Relaxed crystal structures

MnIr2 (Cmmm), no spin, relaxed in r2SCAN:
{"group": "Cmmm", "cell": {"a": 11.21, "b": 3.749, "c": 3.725}, "sites": [["Mn", "4g", 0.3298, 0, 0], ["Ir", "4h", 0.1698, 0, 0.5], ["Ir", "2c", 0.5, 0, 0.5], ["Ir", "2a", 0, 0, 0]]}
